Relaxed structures from a DFT study of these cases:
- a Si vacancy with added 2 H near the interface of SiO2 on 4H-SiC(11-20)
- a Si vacancy near the interface of SiO2 on 4H-SiC(11-20)

They can include metastable forms and reference structures, such as a clean host or a free molecule. Learned potentials proposed many of the starting structures, and made any amorphous part.

A periodic cell (C80H5O57Si106, net moment 1 μB), relaxed in r2SCAN:
248
Lattice="10.6618 0 0 0 10.0772 0 0.455 0.5969 26.1351" pbc="T T T"
C 8.105 2.118 0.516
Si 2.806 0.161 0.615
C 2.826 2.083 0.579
C 6.42 9.524 0.608
Si 8.121 0.216 0.706
Si 4.573 5.193 0.713
C 4.553 7.082 0.654
C 10.051 7.226 0.734
Si 6.345 7.629 0.656
C 1.087 9.518 0.748
Si 1.022 2.639 0.763
Si 6.332 2.729 0.762
C 0.935 4.535 0.772
C 6.339 4.601 0.808
Si 9.922 5.357 0.777
Si 1.176 7.674 0.881
Si 9.022 2.734 2.13
Si 0.127 0.176 2.216
Si 5.449 0.154 2.155
Si 3.699 2.673 2.178
C 3.686 4.557 2.233
C 7.271 7.113 2.215
Si 3.721 7.718 2.245
Si 9.048 7.776 2.228
C 3.676 9.621 2.189
C 9.015 9.663 2.222
C 5.464 2.043 2.251
C 0.121 2.06 2.256
C 9.029 4.625 2.262
Si 1.913 5.167 2.282
Si 7.251 5.229 2.301
C 1.984 7.037 2.365
Si 2.803 0.171 3.744
C 2.796 2.064 3.733
C 8.136 2.093 3.714
C 6.358 9.621 3.719
Si 8.128 0.199 3.752
Si 1.014 2.684 3.788
Si 6.354 2.687 3.777
C 1.018 4.565 3.812
C 6.351 4.577 3.807
Si 4.58 5.205 3.776
Si 9.912 5.217 3.801
C 4.613 7.104 3.77
C 9.917 7.119 3.779
Si 1.038 7.724 3.818
Si 6.381 7.737 3.76
C 1.029 9.614 3.755
Si 0.132 0.169 5.298
Si 5.466 0.17 5.282
C 0.13 2.062 5.32
C 5.467 2.064 5.311
Si 3.691 2.689 5.281
Si 9.018 2.697 5.288
C 3.69 4.578 5.312
C 9.02 4.584 5.327
Si 1.916 5.207 5.333
Si 7.244 5.212 5.332
C 1.925 7.1 5.342
C 7.254 7.109 5.306
Si 3.701 7.729 5.306
Si 9.025 7.738 5.313
C 3.69 9.618 5.289
C 9.013 9.629 5.294
Si 2.794 0.168 6.847
Si 8.133 0.176 6.839
C 2.802 2.077 6.826
C 8.128 2.071 6.834
C 4.587 7.102 6.839
Si 6.361 7.732 6.842
C 1.011 9.599 6.828
C 6.357 9.62 6.828
Si 1.016 2.699 6.856
Si 6.351 2.69 6.852
C 1.024 4.583 6.869
C 6.356 4.579 6.864
Si 4.582 5.209 6.851
Si 9.909 5.214 6.86
C 9.912 7.107 6.852
Si 1.028 7.721 6.864
H 1.907 0.877 8.388
C 5.464 2.066 8.394
C 10.784 2.081 8.407
Si 3.69 2.698 8.377
Si 9.006 2.696 8.386
C 3.694 4.582 8.392
C 9.021 4.583 8.393
Si 1.916 5.21 8.406
Si 7.245 5.213 8.397
C 1.92 7.105 8.401
C 7.25 7.108 8.381
Si 3.701 7.718 8.378
Si 9.026 7.735 8.389
C 3.71 9.596 8.378
C 9.017 9.623 8.382
Si 0.147 10.25 8.392
Si 5.471 10.246 8.378
C 2.794 2.073 9.914
C 8.122 2.069 9.929
Si 6.346 2.69 9.943
C 1.029 4.585 9.949
C 6.361 4.579 9.938
Si 4.587 5.207 9.933
Si 9.914 5.212 9.927
C 4.593 7.098 9.907
C 9.919 7.105 9.925
Si 1.031 7.723 9.94
Si 6.367 7.731 9.919
C 6.351 9.621 9.924
Si 2.786 10.243 9.909
Si 8.128 10.25 9.922
Si 1.012 2.702 9.961
C 1.002 9.604 9.957
C 7.28 7.108 11.449
Si 3.705 7.717 11.436
C 5.448 2.07 11.489
C 10.774 2.083 11.521
Si 3.674 2.685 11.451
Si 9.003 2.694 11.47
C 3.698 4.566 11.47
C 9.035 4.582 11.463
Si 1.931 5.213 11.488
Si 7.257 5.21 11.471
C 1.931 7.104 11.47
Si 9.05 7.739 11.466
C 3.679 9.607 11.461
C 9.005 9.625 11.463
Si 5.443 10.254 11.462
Si 10.78 10.258 11.49
C 2.737 2.038 12.926
C 4.649 7.04 12.91
C 8.085 2.051 13.003
Si 6.332 2.691 13.048
C 6.379 4.574 13.028
Si 4.599 5.163 13.016
Si 9.95 5.234 12.979
C 9.954 7.117 13.011
Si 1.073 7.747 13.021
Si 6.384 7.742 12.962
C 0.999 9.623 13.025
C 6.305 9.633 12.997
Si 2.767 10.235 12.998
Si 8.083 10.23 12.997
Si 1.019 2.727 13.075
C 1.081 4.624 13.06
Si 3.857 7.683 14.41
Si 3.568 2.596 14.453
Si 8.974 2.734 14.452
C 9.037 4.614 14.489
Si 7.287 5.303 14.507
C 2.074 7.209 14.543
C 7.262 7.163 14.51
Si 9.021 7.706 14.538
C 3.721 9.524 14.492
C 8.988 9.561 14.479
Si 10.698 10.22 14.528
C 5.356 2.042 14.577
C 10.719 2.039 14.6
C 3.725 4.501 14.601
Si 1.992 5.329 14.612
Si 5.449 10.223 14.592
H 8.495 9.937 15.383
H 2.868 2.083 15.646
O 4.758 7.263 15.746
O 0.96 5.056 15.84
O 3.058 9.481 15.819
O 6.199 9.466 15.849
O 5.47 2.696 15.892
O 6.435 5.01 15.872
Si 10.014 5.315 15.928
O 9.701 6.926 15.864
O 0.558 9.467 15.882
O 8.444 2.343 15.973
O 0.333 2.433 16.009
Si 4.987 4.288 16.002
Si 6.295 7.819 15.983
Si 1.782 8.408 15.973
Si 9.675 2.806 16.956
O 9.596 4.427 17.232
O 4.354 4.618 17.439
O 6.941 7.48 17.438
O 1.658 7.599 17.356
O 9.667 2.061 18.353
Si 7.167 8.12 18.924
Si 4.555 4.272 18.996
Si 1.734 7.785 18.956
O 8.612 8.87 18.976
O 5.86 9.056 19.149
O 3.315 8.02 19.22
O 4.011 2.799 19.286
O 6.123 4.318 19.361
O 0.637 8.914 19.359
O 3.7 10.419 19.621
O 1.4 6.465 19.843
Si 9.31 2.104 19.926
O 3.747 5.305 19.912
Si 4.409 9.016 19.857
Si 9.839 9.202 20.005
Si 3.301 1.737 20.243
O 1.711 1.997 20.244
O 7.759 2.438 20.171
O 7.199 7.08 20.154
O 9.692 0.653 20.476
O 10.165 3.201 20.742
Si 6.874 3.69 20.654
Si 2.464 5.698 20.806
Si 0.99 2.974 21.312
O 7.744 4.857 21.335
O 1.743 4.398 21.417
O 9.727 8.386 21.387
O 4.602 8.642 21.416
Si 7.178 6.342 21.595
O 3.716 1.774 21.802
O 5.796 3.249 21.752
O 3.019 6.611 22.029
O 5.658 6.347 22.166
Si 4.415 7.362 22.387
Si 4.999 2.203 22.666
O 8.111 6.993 22.743
O 1.015 2.288 22.789
Si 8.991 8.345 22.818
O 5.907 0.922 22.977
O 7.997 9.575 23.125
Si 7.197 0.66 23.915
O 8.082 2.025 23.921
O 4.421 7.89 23.91
O 4.537 2.894 24.039
O 10.046 3.772 24.044
O 10.138 8.275 23.964
Si 0.861 3.128 24.161
O 2.227 4.018 24.337
O 7.595 4.561 24.43
Si 8.647 3.303 24.74
Si 3.641 3.666 25.119
Si 3.967 8.352 25.377
Si 10.307 8.98 25.401
O 6.479 10.471 25.374
O 4.321 5.096 25.526
Si 7.77 5.796 25.498
O 7.452 7.421 25.46
O 0.974 9.955 25.52
O 3.876 9.992 25.476
O 9.154 10.116 25.52
O 0.761 2.45 25.634
H 6.017 2.884 25.734
O 9.38 5.653 25.675
O 2.478 7.744 25.699
H 1.916 5.529 26.037

A periodic cell (C80H5O57Si106, charge -1), relaxed in r2SCAN:
248
Lattice="10.6618 0 0 0 10.0772 0 0.455 0.5969 26.1351" pbc="T T T"
C 8.103 2.117 0.515
Si 2.805 0.158 0.622
C 2.823 2.082 0.58
C 6.418 9.523 0.61
Si 8.119 0.213 0.71
Si 4.571 5.192 0.719
C 4.552 7.081 0.655
C 10.049 7.225 0.733
Si 6.344 7.627 0.661
C 1.084 9.518 0.745
Si 1.019 2.638 0.769
Si 6.329 2.727 0.768
C 0.933 4.534 0.772
C 6.337 4.599 0.811
Si 9.921 5.355 0.783
Si 1.175 7.673 0.884
Si 9.021 2.732 2.138
Si 0.128 0.173 2.218
Si 5.445 0.152 2.163
Si 3.696 2.671 2.187
C 3.685 4.556 2.234
C 7.27 7.111 2.215
Si 9.047 7.775 2.233
C 3.673 9.622 2.191
C 9.013 9.662 2.221
C 5.462 2.041 2.252
C 0.119 2.058 2.255
C 9.028 4.624 2.263
Si 1.912 5.165 2.287
Si 7.249 5.228 2.308
Si 3.719 7.719 2.252
C 1.983 7.035 2.363
C 2.795 2.062 3.733
C 8.133 2.091 3.713
C 1.029 9.611 3.745
C 6.353 9.621 3.719
Si 2.805 0.168 3.765
Si 8.122 0.197 3.758
Si 1.013 2.679 3.795
Si 6.352 2.684 3.784
C 1.017 4.562 3.812
C 6.349 4.576 3.807
Si 4.578 5.208 3.782
Si 9.912 5.215 3.807
C 4.611 7.107 3.772
C 9.916 7.117 3.778
Si 1.039 7.723 3.823
Si 6.377 7.738 3.765
Si 0.129 0.157 5.295
Si 5.451 0.167 5.294
C 0.129 2.055 5.319
C 5.467 2.063 5.31
Si 3.689 2.689 5.288
Si 9.02 2.692 5.293
C 3.692 4.578 5.308
C 9.019 4.58 5.326
Si 1.918 5.205 5.336
Si 7.243 5.211 5.336
C 1.926 7.093 5.338
C 7.253 7.106 5.304
Si 3.697 7.745 5.316
Si 9.024 7.738 5.317
C 3.677 9.627 5.311
C 9.008 9.628 5.286
Si 8.146 0.172 6.849
C 2.805 2.089 6.818
C 8.129 2.07 6.833
C 4.59 7.096 6.834
Si 6.36 7.735 6.843
C 0.991 9.57 6.793
C 6.368 9.62 6.824
Si 2.744 0.193 6.933
Si 1.02 2.695 6.865
Si 6.352 2.685 6.856
C 1.022 4.583 6.867
C 6.356 4.577 6.864
Si 4.582 5.209 6.85
Si 9.907 5.212 6.864
C 9.907 7.101 6.851
Si 1.023 7.719 6.858
Si 0.243 0.198 8.39
H 1.905 0.759 8.38
C 5.465 2.061 8.393
C 10.774 2.094 8.406
Si 3.684 2.694 8.377
Si 9.009 2.696 8.387
C 3.695 4.583 8.391
C 9.015 4.583 8.393
Si 1.917 5.213 8.406
Si 7.246 5.217 8.397
C 1.92 7.107 8.4
C 7.252 7.111 8.38
Si 3.709 7.717 8.377
Si 9.031 7.751 8.388
C 3.748 9.57 8.376
C 9.046 9.634 8.38
Si 5.479 10.235 8.378
Si 2.738 10.27 9.822
C 2.799 2.088 9.924
C 8.121 2.068 9.929
Si 6.346 2.685 9.939
C 6.361 4.577 9.938
Si 4.586 5.207 9.933
Si 9.913 5.212 9.923
C 4.595 7.093 9.909
C 9.915 7.1 9.924
Si 1.026 7.724 9.945
Si 6.366 7.735 9.915
C 6.362 9.622 9.925
Si 8.142 10.247 9.911
Si 1.016 2.699 9.952
C 1.028 4.586 9.95
C 0.985 9.58 9.989
Si 3.673 2.687 11.446
C 7.279 7.106 11.448
Si 3.701 7.734 11.425
C 3.666 9.618 11.435
Si 5.43 10.252 11.45
C 5.448 2.071 11.488
C 10.773 2.078 11.521
Si 9.005 2.69 11.465
C 3.7 4.568 11.474
C 9.034 4.579 11.462
Si 1.933 5.213 11.485
Si 7.257 5.21 11.467
C 1.932 7.1 11.472
Si 9.049 7.74 11.46
C 9.001 9.625 11.468
Si 10.779 10.248 11.491
C 2.736 2.038 12.927
C 4.647 7.044 12.906
C 8.083 2.05 13.003
Si 6.33 2.69 13.041
C 6.378 4.575 13.028
Si 4.597 5.169 13.008
Si 9.95 5.234 12.973
C 9.953 7.116 13.01
Si 1.075 7.748 13.015
Si 6.38 7.746 12.954
C 1 9.623 13.034
C 6.301 9.635 12.994
Si 2.769 10.232 12.975
Si 8.079 10.229 12.991
Si 1.018 2.724 13.068
C 1.08 4.622 13.06
Si 3.565 2.596 14.447
Si 8.972 2.733 14.447
Si 3.856 7.687 14.401
C 9.035 4.614 14.487
Si 7.285 5.305 14.501
C 2.073 7.209 14.542
C 7.26 7.165 14.506
Si 9.02 7.708 14.531
C 3.719 9.527 14.482
C 8.986 9.562 14.477
Si 10.698 10.218 14.526
C 5.354 2.043 14.574
C 10.716 2.038 14.599
C 3.724 4.503 14.599
Si 1.99 5.329 14.605
Si 5.445 10.224 14.582
H 8.492 9.936 15.382
H 2.874 2.093 15.65
O 4.754 7.267 15.746
O 0.959 5.06 15.839
O 3.05 9.489 15.811
O 6.195 9.471 15.847
O 5.475 2.7 15.89
O 6.435 5.015 15.871
Si 10.013 5.318 15.92
O 9.697 6.928 15.864
O 0.55 9.467 15.889
O 8.443 2.347 15.974
O 0.333 2.433 16.013
Si 4.987 4.29 15.991
Si 6.292 7.823 15.972
Si 1.78 8.412 15.961
Si 9.675 2.812 16.949
O 9.598 4.432 17.231
O 4.358 4.621 17.435
O 6.936 7.488 17.434
O 1.663 7.606 17.352
O 9.661 2.071 18.353
Si 1.736 7.788 18.947
Si 7.167 8.122 18.916
Si 4.558 4.276 18.988
O 8.612 8.873 18.978
O 3.315 8.026 19.224
O 5.864 9.062 19.157
O 4.002 2.809 19.289
O 6.125 4.31 19.361
O 0.638 8.914 19.361
O 3.705 10.426 19.619
O 1.405 6.467 19.836
Si 9.313 2.11 19.924
O 3.758 5.316 19.908
Si 4.41 9.021 19.858
Si 9.84 9.205 20.004
O 7.198 7.079 20.146
Si 3.301 1.742 20.244
O 1.71 1.991 20.248
O 7.762 2.439 20.183
O 9.697 0.658 20.473
O 10.169 3.206 20.741
Si 6.873 3.691 20.658
Si 2.472 5.702 20.798
Si 0.994 2.976 21.312
O 7.742 4.862 21.334
O 1.753 4.397 21.404
O 9.729 8.393 21.388
O 4.599 8.65 21.418
Si 7.177 6.348 21.59
O 3.72 1.776 21.802
O 5.795 3.254 21.756
O 3.019 6.615 22.024
O 5.657 6.355 22.161
Si 4.413 7.368 22.39
Si 4.999 2.206 22.672
O 8.111 7.001 22.734
O 1.017 2.296 22.79
Si 8.991 8.352 22.819
O 5.909 0.926 22.977
O 7.996 9.582 23.119
Si 7.199 0.665 23.921
O 8.082 2.03 23.92
O 4.416 7.893 23.911
O 4.532 2.896 24.04
O 10.044 3.772 24.041
O 10.135 8.278 23.964
Si 0.861 3.133 24.166
O 2.228 4.022 24.334
O 7.596 4.564 24.43
Si 8.647 3.305 24.748
Si 3.639 3.667 25.128
Si 3.966 8.352 25.384
Si 10.304 8.98 25.406
O 6.478 10.47 25.372
O 4.322 5.096 25.526
Si 7.769 5.795 25.506
O 7.45 7.419 25.459
O 0.97 9.956 25.514
O 3.874 9.992 25.476
O 9.149 10.116 25.517
O 0.761 2.453 25.633
H 6.017 2.888 25.735
O 9.38 5.651 25.676
O 2.475 7.745 25.696
H 1.916 5.529 26.039

A periodic cell (C80H5O57Si106, charge +1), relaxed in r2SCAN:
248
Lattice="10.6618 0 0 0 10.0772 0 0.455 0.5969 26.1351" pbc="T T T"
C 8.11 2.118 0.514
Si 2.809 0.162 0.609
C 2.83 2.083 0.578
Si 6.348 7.629 0.649
C 6.424 9.524 0.604
Si 8.125 0.217 0.7
Si 4.578 5.194 0.705
C 4.557 7.083 0.652
C 10.055 7.226 0.733
C 1.091 9.518 0.748
Si 1.027 2.639 0.757
Si 6.337 2.73 0.753
C 0.939 4.535 0.77
C 6.343 4.601 0.803
Si 9.927 5.358 0.77
Si 1.18 7.674 0.877
Si 5.454 0.155 2.148
Si 9.027 2.735 2.121
Si 0.131 0.177 2.212
C 5.469 2.043 2.248
Si 3.705 2.674 2.169
C 3.691 4.558 2.231
C 7.275 7.114 2.213
Si 3.724 7.718 2.237
Si 9.052 7.777 2.221
C 3.68 9.622 2.189
C 9.019 9.664 2.221
C 0.127 2.061 2.256
C 9.033 4.625 2.259
Si 1.918 5.168 2.275
Si 7.255 5.23 2.291
C 1.988 7.038 2.366
Si 2.806 0.171 3.736
Si 8.135 0.199 3.747
C 2.801 2.064 3.734
C 8.143 2.093 3.714
C 6.363 9.621 3.718
Si 1.02 2.686 3.782
Si 6.361 2.688 3.766
C 1.023 4.567 3.812
C 6.356 4.578 3.803
Si 4.585 5.206 3.765
Si 9.916 5.219 3.792
C 4.617 7.105 3.769
C 9.92 7.12 3.778
Si 1.04 7.724 3.812
Si 6.386 7.737 3.752
C 1.033 9.614 3.76
Si 0.14 0.17 5.3
Si 5.473 0.17 5.273
C 0.14 2.062 5.325
C 5.473 2.064 5.308
Si 3.697 2.691 5.268
Si 9.027 2.699 5.278
C 3.694 4.579 5.31
C 9.026 4.585 5.325
Si 1.918 5.21 5.326
Si 7.251 5.215 5.32
C 1.927 7.105 5.346
C 7.259 7.11 5.305
Si 3.704 7.728 5.297
Si 9.03 7.738 5.306
C 3.696 9.618 5.289
C 9.02 9.629 5.296
Si 2.809 0.161 6.829
Si 8.136 0.173 6.833
C 2.814 2.072 6.839
C 8.142 2.068 6.831
Si 6.376 2.693 6.829
Si 4.593 5.221 6.832
C 4.59 7.108 6.839
Si 6.368 7.731 6.835
C 6.357 9.619 6.828
Si 1.017 2.701 6.853
C 1.028 4.58 6.869
C 6.361 4.58 6.859
Si 9.911 5.216 6.854
C 9.918 7.111 6.853
Si 1.033 7.729 6.865
C 1.027 9.623 6.853
Si 3.801 2.748 8.288
C 5.497 2.059 8.387
C 10.795 2.071 8.421
Si 9.009 2.694 8.381
C 3.701 4.589 8.389
C 9.024 4.58 8.391
Si 1.911 5.206 8.401
Si 7.249 5.213 8.391
C 1.921 7.099 8.405
C 7.251 7.106 8.38
Si 3.7 7.717 8.374
Si 9.026 7.73 8.386
C 3.689 9.612 8.383
C 9.015 9.62 8.383
Si 5.471 10.234 8.374
Si 10.79 10.242 8.393
H 2.304 1.935 8.874
C 2.745 2.009 9.887
C 8.124 2.064 9.928
Si 6.359 2.692 9.941
C 6.363 4.577 9.934
Si 4.595 5.213 9.93
Si 9.901 5.215 9.928
C 4.592 7.098 9.906
C 9.916 7.103 9.926
Si 1.025 7.716 9.94
Si 6.369 7.726 9.918
C 1.007 9.611 9.943
C 6.346 9.617 9.921
Si 2.795 10.157 9.946
Si 8.125 10.244 9.923
Si 0.912 2.722 10.011
C 1.024 4.581 9.954
Si 3.678 2.701 11.444
C 7.274 7.103 11.449
Si 3.703 7.696 11.444
C 5.43 2.062 11.466
C 10.746 2.072 11.546
Si 8.978 2.692 11.482
C 3.688 4.561 11.452
C 9.027 4.578 11.464
Si 1.919 5.213 11.494
Si 7.252 5.208 11.473
C 1.924 7.1 11.47
Si 9.044 7.731 11.471
C 3.681 9.586 11.475
C 9 9.618 11.463
Si 5.444 10.241 11.461
Si 10.772 10.245 11.492
C 2.725 2.031 12.883
C 4.642 7.026 12.912
C 8.067 2.043 13.005
Si 6.317 2.686 13.049
C 6.369 4.566 13.022
Si 4.591 5.153 13.02
Si 9.94 5.23 12.986
C 9.946 7.111 13.014
Si 1.065 7.738 13.03
Si 6.378 7.732 12.966
C 0.991 9.616 13.023
C 6.297 9.625 12.995
Si 2.756 10.223 13.003
Si 8.075 10.221 13.002
Si 1.006 2.726 13.086
C 1.073 4.619 13.06
Si 3.555 2.589 14.43
Si 3.847 7.673 14.415
Si 8.962 2.728 14.458
C 9.027 4.606 14.489
Si 7.277 5.294 14.51
C 2.066 7.201 14.545
C 7.252 7.154 14.512
Si 9.011 7.697 14.546
C 3.709 9.517 14.494
C 8.979 9.554 14.481
Si 10.689 10.212 14.533
C 5.339 2.031 14.568
C 10.713 2.032 14.604
C 3.711 4.488 14.594
Si 1.982 5.323 14.618
Si 5.438 10.213 14.594
H 8.486 9.93 15.386
H 2.822 2.053 15.591
O 4.751 7.253 15.744
O 0.948 5.043 15.838
O 3.052 9.469 15.819
O 6.191 9.458 15.844
O 5.436 2.676 15.886
O 6.421 4.986 15.864
Si 10.003 5.306 15.936
O 9.694 6.917 15.864
O 0.554 9.458 15.879
O 8.434 2.331 15.973
O 0.32 2.424 16.008
Si 4.97 4.273 16.009
Si 6.288 7.811 15.992
Si 1.775 8.397 15.985
Si 9.664 2.793 16.965
O 9.581 4.415 17.232
O 4.336 4.609 17.437
O 6.941 7.469 17.436
O 1.648 7.585 17.359
O 9.665 2.046 18.356
Si 7.165 8.11 18.928
Si 4.544 4.27 19.001
Si 1.728 7.779 18.964
O 8.61 8.858 18.971
O 5.856 9.044 19.139
O 3.308 8.022 19.212
O 3.988 2.802 19.287
O 6.116 4.308 19.351
O 0.63 8.91 19.354
O 3.711 10.419 19.616
O 1.395 6.46 19.849
Si 9.305 2.094 19.931
O 3.746 5.315 19.91
Si 4.407 9.011 19.853
Si 9.833 9.193 20.006
Si 3.293 1.729 20.245
O 1.701 1.975 20.247
O 7.753 2.433 20.16
O 7.196 7.072 20.157
O 9.68 0.642 20.481
Si 6.868 3.684 20.646
O 10.161 3.191 20.743
Si 2.461 5.691 20.81
Si 0.988 2.961 21.311
O 7.739 4.848 21.33
O 1.747 4.382 21.41
O 9.723 8.373 21.385
O 4.6 8.631 21.41
Si 7.176 6.332 21.598
O 5.79 3.241 21.742
O 3.71 1.767 21.804
O 3.015 6.602 22.036
O 5.657 6.338 22.17
Si 4.413 7.353 22.385
Si 4.996 2.196 22.661
O 8.111 6.982 22.748
O 1.013 2.28 22.791
Si 8.991 8.335 22.816
O 5.906 0.916 22.974
O 7.998 9.566 23.129
Si 7.197 0.655 23.909
O 8.084 2.02 23.92
O 4.423 7.888 23.907
O 4.542 2.89 24.037
O 10.049 3.772 24.044
O 10.14 8.269 23.963
Si 0.863 3.123 24.159
O 2.228 4.015 24.338
O 7.596 4.558 24.427
Si 8.649 3.3 24.73
Si 3.645 3.666 25.111
Si 3.97 8.352 25.37
Si 10.311 8.979 25.395
O 6.481 10.471 25.373
O 4.323 5.095 25.524
Si 7.774 5.797 25.488
O 7.456 7.421 25.458
O 0.979 9.952 25.521
O 3.88 9.991 25.476
O 9.161 10.115 25.521
O 0.763 2.448 25.635
H 6.019 2.88 25.731
O 9.383 5.654 25.671
O 2.483 7.742 25.701
H 1.921 5.528 26.034

A periodic cell (C80H5O57Si106, net moment 1 μB), relaxed in r2SCAN:
248
Lattice="10.6618 0 0 0 10.0772 0 0.455 0.5969 26.1351" pbc="T T T"
C 8.114 2.122 0.503
Si 2.811 0.167 0.605
C 2.831 2.088 0.563
C 4.56 7.088 0.643
Si 6.352 7.633 0.645
C 6.427 9.528 0.599
Si 8.128 0.22 0.697
Si 6.34 2.734 0.743
Si 4.58 5.198 0.694
C 10.058 7.23 0.728
C 1.094 9.523 0.743
Si 1.029 2.644 0.755
C 0.942 4.54 0.762
C 6.346 4.606 0.793
Si 9.93 5.362 0.767
Si 1.182 7.679 0.877
Si 5.456 0.159 2.144
Si 9.032 2.738 2.118
Si 0.134 0.181 2.212
C 5.472 2.048 2.231
C 0.129 2.065 2.248
Si 3.707 2.679 2.155
C 3.694 4.563 2.213
C 7.278 7.116 2.204
Si 3.727 7.724 2.235
Si 9.054 7.78 2.22
C 3.682 9.627 2.18
C 9.022 9.667 2.215
C 9.035 4.629 2.25
Si 1.921 5.172 2.273
Si 7.257 5.233 2.287
C 1.99 7.043 2.361
Si 2.808 0.18 3.733
Si 8.135 0.203 3.745
C 2.806 2.071 3.702
C 8.147 2.096 3.701
Si 6.387 7.742 3.747
C 6.365 9.622 3.708
Si 1.025 2.689 3.78
Si 6.366 2.69 3.753
C 1.023 4.57 3.802
C 6.358 4.583 3.794
Si 4.585 5.216 3.753
Si 9.919 5.22 3.789
C 4.619 7.114 3.759
C 9.921 7.123 3.772
Si 1.042 7.729 3.814
C 1.034 9.619 3.755
Si 3.708 2.706 5.244
Si 0.139 0.175 5.302
Si 5.472 0.17 5.268
C 0.142 2.065 5.316
C 5.484 2.058 5.277
Si 9.033 2.699 5.274
C 3.688 4.6 5.279
C 9.03 4.587 5.315
Si 1.916 5.214 5.323
Si 7.258 5.222 5.316
C 1.923 7.109 5.343
C 7.258 7.116 5.296
Si 3.703 7.737 5.295
Si 9.028 7.741 5.306
C 3.692 9.623 5.283
C 9.018 9.631 5.291
Si 2.799 0.167 6.834
Si 8.13 0.178 6.833
C 2.78 2.054 6.768
C 8.149 2.071 6.817
Si 6.374 2.706 6.812
C 6.38 4.599 6.848
Si 4.598 5.224 6.815
C 4.587 7.124 6.83
Si 6.361 7.737 6.834
C 6.35 9.623 6.826
Si 1.017 2.69 6.864
C 1.027 4.576 6.866
Si 9.91 5.21 6.856
C 9.91 7.108 6.851
Si 1.026 7.729 6.867
C 1.019 9.619 6.85
Si 4.002 2.914 7.842
C 5.522 2.047 8.38
C 10.79 2.059 8.417
Si 9.007 2.685 8.382
C 3.691 4.64 8.381
C 9.018 4.573 8.39
Si 1.903 5.201 8.408
Si 7.246 5.211 8.39
C 1.907 7.098 8.404
C 7.241 7.106 8.38
Si 3.688 7.724 8.377
Si 9.016 7.726 8.388
C 3.668 9.629 8.394
C 9.005 9.616 8.381
Si 5.454 10.241 8.377
Si 10.785 10.239 8.397
H 3.016 2.315 9.166
C 8.109 2.058 9.93
Si 6.333 2.682 9.946
C 6.349 4.569 9.933
Si 4.576 5.198 9.937
Si 9.899 5.195 9.93
C 4.578 7.092 9.91
C 9.901 7.086 9.927
Si 1.009 7.704 9.941
Si 6.353 7.721 9.919
C 0.979 9.585 9.948
C 6.331 9.61 9.923
Si 8.11 10.239 9.923
Si 0.933 2.674 10.01
C 1.015 4.558 9.954
Si 2.752 10.18 9.966
C 2.644 1.961 10.121
Si 3.69 7.687 11.449
C 5.423 2.052 11.489
Si 3.65 2.666 11.504
Si 8.965 2.677 11.487
C 3.681 4.545 11.472
C 9.015 4.565 11.466
Si 1.913 5.191 11.491
Si 7.239 5.196 11.473
C 1.912 7.083 11.472
C 7.26 7.091 11.451
Si 9.03 7.719 11.468
C 3.662 9.568 11.488
C 8.981 9.605 11.466
Si 5.423 10.234 11.466
Si 10.754 10.236 11.495
C 10.718 2.06 11.559
C 4.632 7.013 12.92
C 2.713 2.015 12.976
C 8.051 2.03 13.016
C 6.36 4.553 13.031
Si 4.58 5.14 13.024
Si 9.931 5.214 12.983
C 9.935 7.097 13.014
Si 1.055 7.724 13.025
Si 6.364 7.723 12.966
C 0.978 9.601 13.029
C 6.282 9.613 13.003
Si 2.746 10.211 13.021
Si 8.06 10.21 13.002
Si 0.993 2.706 13.095
Si 6.304 2.671 13.057
C 1.063 4.603 13.066
Si 3.841 7.658 14.419
Si 3.544 2.575 14.496
Si 8.947 2.714 14.462
C 9.018 4.593 14.492
Si 7.27 5.285 14.508
C 7.244 7.144 14.511
C 2.056 7.187 14.548
Si 9.003 7.685 14.54
C 3.703 9.499 14.507
C 8.966 9.54 14.482
Si 10.675 10.199 14.532
C 5.332 2.022 14.591
C 10.691 2.018 14.612
C 3.706 4.482 14.612
Si 1.973 5.308 14.619
Si 5.429 10.203 14.602
H 8.473 9.915 15.387
H 2.862 2.078 15.705
O 0.94 5.033 15.845
O 4.744 7.239 15.755
O 3.042 9.453 15.835
O 5.461 2.684 15.901
O 6.423 4.995 15.876
Si 9.994 5.296 15.932
O 9.684 6.907 15.865
O 0.541 9.446 15.884
O 6.184 9.444 15.854
O 8.418 2.327 15.984
O 0.307 2.409 16.02
Si 4.974 4.277 16.01
Si 6.282 7.796 15.988
Si 1.762 8.384 15.979
Si 9.652 2.789 16.964
O 9.574 4.41 17.237
O 4.343 4.615 17.444
O 6.937 7.46 17.438
O 1.635 7.574 17.36
O 9.65 2.045 18.362
Si 7.165 8.107 18.921
Si 4.551 4.27 19.001
Si 1.725 7.774 18.957
O 8.609 8.859 18.972
O 5.857 9.043 19.14
O 3.307 8.018 19.207
O 3.995 2.803 19.291
O 6.122 4.306 19.356
O 0.632 8.908 19.358
O 3.708 10.417 19.606
Si 4.405 9.008 19.846
Si 9.303 2.092 19.936
O 3.754 5.312 19.917
O 1.398 6.458 19.851
Si 9.834 9.191 20.005
Si 3.297 1.726 20.24
O 1.705 1.974 20.244
O 7.752 2.428 20.183
O 7.198 7.072 20.156
O 9.683 0.64 20.484
O 10.164 3.189 20.745
Si 6.869 3.685 20.654
Si 2.466 5.69 20.81
Si 0.991 2.959 21.309
O 7.74 4.851 21.335
O 1.749 4.381 21.406
O 9.725 8.37 21.383
O 4.594 8.633 21.404
Si 7.177 6.336 21.597
O 5.783 3.25 21.746
O 3.716 1.756 21.798
O 3.016 6.602 22.036
O 5.657 6.343 22.167
Si 4.412 7.358 22.384
Si 4.997 2.195 22.66
O 8.111 6.988 22.746
O 1.019 2.279 22.789
Si 8.993 8.339 22.816
O 5.914 0.92 22.967
O 8.002 9.573 23.119
Si 7.205 0.661 23.907
O 8.089 2.027 23.909
O 4.423 7.896 23.902
O 4.536 2.886 24.03
O 10.052 3.775 24.031
O 10.143 8.275 23.96
Si 0.866 3.129 24.154
O 2.23 4.023 24.324
O 7.604 4.565 24.417
Si 8.654 3.305 24.728
Si 3.644 3.67 25.106
O 7.46 7.426 25.45
Si 3.972 8.358 25.37
Si 10.313 8.983 25.395
O 6.485 10.476 25.365
O 4.328 5.1 25.507
Si 7.779 5.801 25.485
O 0.978 9.96 25.515
O 3.881 9.997 25.467
O 9.159 10.118 25.512
O 0.765 2.456 25.628
H 6.029 2.892 25.713
O 9.389 5.659 25.662
O 2.484 7.749 25.694
H 1.924 5.533 26.027
